Relaxed point defects in MgV2O6 (C2/m)

Each is one defect in a periodic cell, named by the atoms that it adds and removes. Nearby atoms may have rearranged, and its site needn't be the most stable one. Unless it was free, the lattice is the bulk crystal's, which may come from another functional.

Hf in place of one V atom (HfMg8O48V15, atomic moments summing to 0.8 μB), loosely relaxed in r2SCAN:
72
Lattice="1.8758 6.9438 -6.7241 -1.8758 6.9438 6.7241 7.7786 0 7.8252" pbc="T T T"
O 3.352 6.941 -3.965
O 3.538 5.104 -2.39
O 3.555 8.778 -2.389
Hf 3.008 6.945 -1.848
O 1.411 3.508 -1.486
O 1.416 10.374 -1.488
O 1.176 7.005 -1.368
O 3.862 3.448 -0.36
O 3.867 10.44 -0.36
O 3.935 6.951 -0.145
Mg 4.854 5.225 0.622
Mg 4.858 8.668 0.618
O 0.99 12.109 0.849
O 0.991 1.77 0.852
O 0.947 5.245 0.862
O 0.938 8.627 0.859
O 5.921 6.945 1.515
O 3.457 1.794 1.976
O 3.406 5.237 2.012
O 3.4 8.634 2.001
O 3.453 12.087 1.977
V 1.853 1.771 2.306
V 1.79 5.222 2.328
V 1.786 8.658 2.326
V 1.849 12.113 2.304
O 8.371 6.944 2.643
O 1.359 3.507 2.803
O 1.354 10.372 2.798
V 6.673 3.466 2.927
O 1.337 6.941 2.863
V 6.669 10.421 2.931
V 6.757 6.945 2.969
O 6.33 5.209 3.466
O 6.328 8.679 3.467
O 1.546 5.22 4.378
O 1.545 8.663 4.376
V 1.152 3.497 4.897
V 1.112 6.941 4.908
V 1.147 10.383 4.898
O 6.329 3.465 4.955
O 6.365 6.944 4.994
O 6.322 10.424 4.958
O -0.494 6.942 5.253
V 5.924 1.736 5.479
V 5.924 5.202 5.472
V 5.916 8.685 5.475
V 5.919 12.153 5.481
O 4.322 1.736 5.842
O 4.309 5.221 5.767
O 4.298 8.664 5.757
O 4.316 12.159 5.844
O 1.969 6.943 6.364
Mg -1.865 6.944 6.721
O 6.802 1.727 6.922
O 6.8 12.164 6.922
O 6.726 5.162 6.955
O 6.699 8.731 6.965
Mg 2.959 5.198 7.252
Mg 2.96 8.687 7.251
Mg 7.783 3.48 7.802
Mg 7.78 10.403 7.794
Mg 7.635 6.932 7.863
O 3.92 3.451 8.206
O 3.903 6.941 8.18
O 3.924 10.435 8.202
O 6.393 3.504 9.288
O 6.397 10.385 9.288
O 6.344 6.939 9.355
V 4.733 6.943 9.655
O 4.343 5.206 10.168
O 4.347 8.681 10.165
O 4.419 6.944 11.676

Hf in place of one V atom (HfMg8O48V15, charge +2, atomic moments summing to 0.8 μB), loosely relaxed in r2SCAN:
72
Lattice="1.8758 6.9438 -6.7241 -1.8758 6.9438 6.7241 7.7786 0 7.8252" pbc="T T T"
O 3.969 6.943 -3.936
O 3.545 5.164 -2.406
O 3.544 8.722 -2.406
Hf 4.354 6.943 -1.912
O 1.449 3.502 -1.401
O 1.449 10.385 -1.399
O 2.402 6.941 -0.924
Mg 0.014 3.537 0.01
Mg 0.037 6.943 0.015
O 3.401 6.943 0.002
Mg 0.015 10.348 0.012
Mg 4.884 4.969 0.749
Mg 4.885 8.918 0.749
O 0.901 1.667 0.906
O 0.964 5.278 0.879
O 0.965 8.607 0.879
O 0.905 12.215 0.905
O 5.639 6.944 1.457
O 3.412 2.097 1.899
O 3.415 11.785 1.905
O 3.403 5.105 2.07
O 3.404 8.776 2.068
V 1.851 1.819 2.302
V 1.853 12.066 2.303
V 1.789 5.207 2.363
O 8.193 6.942 2.413
V 1.79 8.678 2.363
O 1.256 3.503 2.831
V 6.617 6.943 2.849
O 1.255 10.382 2.83
V 6.686 3.454 2.927
O 1.415 6.943 2.89
V 6.687 10.433 2.928
O 6.275 5.19 3.386
O 6.277 8.697 3.388
O 1.515 5.214 4.405
O 1.517 8.673 4.404
V 1.159 3.47 4.898
O 5.904 3.462 4.884
V 1.059 6.944 4.911
O 6.395 6.943 4.853
V 1.16 10.416 4.897
O 5.898 10.426 4.884
O -0.565 6.947 5.187
V 5.722 1.723 5.425
V 5.913 5.245 5.422
V 5.913 8.641 5.422
V 5.723 12.165 5.425
O 4.024 1.383 5.691
O 4.025 12.508 5.692
O 4.366 5.441 5.905
O 4.365 8.443 5.902
O 2.102 3.464 6.308
O 2.102 10.424 6.308
O 1.863 6.944 6.404
Mg -1.85 6.94 6.717
O 6.568 1.82 6.846
O 6.924 5.204 6.78
O 6.924 8.687 6.779
O 6.573 12.068 6.844
Mg 2.906 5.259 7.239
Mg 2.908 8.627 7.238
O 4.022 3.579 8.163
O 4.021 10.308 8.161
O 3.688 6.94 8.363
O 6.306 6.945 9.115
O 6.416 3.465 9.326
O 6.416 10.417 9.326
V 4.765 6.944 9.659
O 4.524 5.214 10.264
O 4.517 8.672 10.26
O 4.328 6.944 11.677
